Relaxed structures: I4/mmm Pt2Si(100) on P21/m ZrTe3(001)

1 cell of Pt2Si(100) on 1 of ZrTe3(001), with [010] along [010]; the film is strained by +0.9% and −0.7% in the plane and +0.0% along its normal. The learned potential PET-MAD placed the film on the substrate, for up to three pairs of terminations. DFT then relaxed up to 6 Å on each side of the interface, with the rest of the substrate held and the rest of the film rigid, and the same atoms of each slab alone.

The interface (12 Pt, 6 Si, 12 Te and 4 Zr atoms), relaxed in r2SCAN+rVV10:
34
Lattice="3.9717 0 0 0 5.9159 0 0 0 43.2" pbc="T T F"
Te 0.996 0.997 6.917
Te 0.992 3.787 6.966
Zr 2.98 2.375 8.633
Te 2.979 5.337 9.778
Te 0.993 2.366 10.837
Zr 0.993 5.329 11.973
Te 2.979 3.914 13.639
Te 2.979 0.789 13.712
Te 0.993 2.373 17.014
Te 0.993 5.163 17.087
Zr 2.979 3.748 18.753
Te 2.979 0.793 19.897
Te 0.993 3.746 20.945
Zr 0.993 0.793 22.087
Te 2.979 2.26 23.718
Te 2.979 5.241 23.716
Pt 2.978 2.299 26.399
Pt 2.978 5.209 26.398
Si 0.992 3.754 26.544
Si 2.977 0.797 28.341
Pt 0.991 2.248 28.42
Pt 0.991 5.262 28.419
Pt 2.977 2.269 30.361
Si 0.991 3.755 30.368
Pt 2.977 5.241 30.36
Si 2.978 0.797 32.342
Pt 0.991 2.279 32.333
Pt 0.991 5.23 32.332
Pt 2.976 2.296 34.269
Pt 2.977 5.214 34.271
Si 0.991 3.756 34.386
Pt 0.989 2.191 36.2
Pt 0.988 5.314 36.205
Si 2.976 0.797 36.289

The slab of P21/m ZrTe3(001) alone (12 Te and 4 Zr atoms), relaxed in r2SCAN+rVV10:
16
Lattice="3.9717 0 0 0 5.9159 0 0 0 30.24" pbc="T T F"
Te 0.996 0.997 6.673
Te 0.992 3.787 6.722
Zr 2.98 2.375 8.39
Te 2.979 5.337 9.535
Te 0.993 2.366 10.593
Zr 0.993 5.329 11.73
Te 2.979 3.914 13.396
Te 2.979 0.789 13.469
Te 0.993 2.373 16.77
Te 0.993 5.163 16.843
Zr 2.979 3.748 18.509
Te 2.979 0.793 19.639
Te 0.993 3.743 20.703
Zr 0.994 0.789 21.835
Te 2.979 5.311 23.548
Te 2.98 2.167 23.574

The strained slab of I4/mmm Pt2Si(100) alone (12 Pt and 6 Si atoms), relaxed in r2SCAN+rVV10:
18
Lattice="3.9717 0 0 0 5.9159 0 0 0 23.04" pbc="T T F"
Si 0.994 3.754 6.533
Pt 2.979 2.395 6.682
Pt 2.979 5.114 6.682
Si 2.98 0.796 8.498
Pt 0.994 2.256 8.591
Pt 0.994 5.252 8.592
Pt 2.98 2.268 10.532
Si 0.994 3.754 10.521
Pt 2.98 5.241 10.532
Si 2.981 0.797 12.506
Pt 0.994 2.279 12.497
Pt 0.994 5.23 12.497
Pt 2.979 2.296 14.434
Pt 2.98 5.214 14.435
Si 0.995 3.756 14.551
Pt 0.992 2.191 16.364
Pt 0.991 5.314 16.369
Si 2.979 0.797 16.453
